Relaxed crystal structures

MnSi2 (Fddd), relaxed in r2SCAN:
{"group": "Fddd", "origin": 1, "cell": {"a": 7.484, "b": 4.261, "c": 8.763}, "sites": [["Mn", "8a", 0, 0, 0], ["Si", "16e", 0.3325, 0, 0]]}

MnAs2 (Pnnm), relaxed in r2SCAN:
{"group": "Pnnm", "cell": {"a": 5.118, "b": 6.189, "c": 3.509}, "sites": [["Mn", "2a", 0, 0, 0], ["As", "4g", 0.1828, 0.3755, 0]]}

MnAs2 (Pa-3), relaxed in r2SCAN:
{"group": "Pa-3", "cell": {"a": 6.067}, "sites": [["Mn", "4a", 0, 0, 0], ["As", "8c", 0.3843, 0.3843, 0.3843]]}
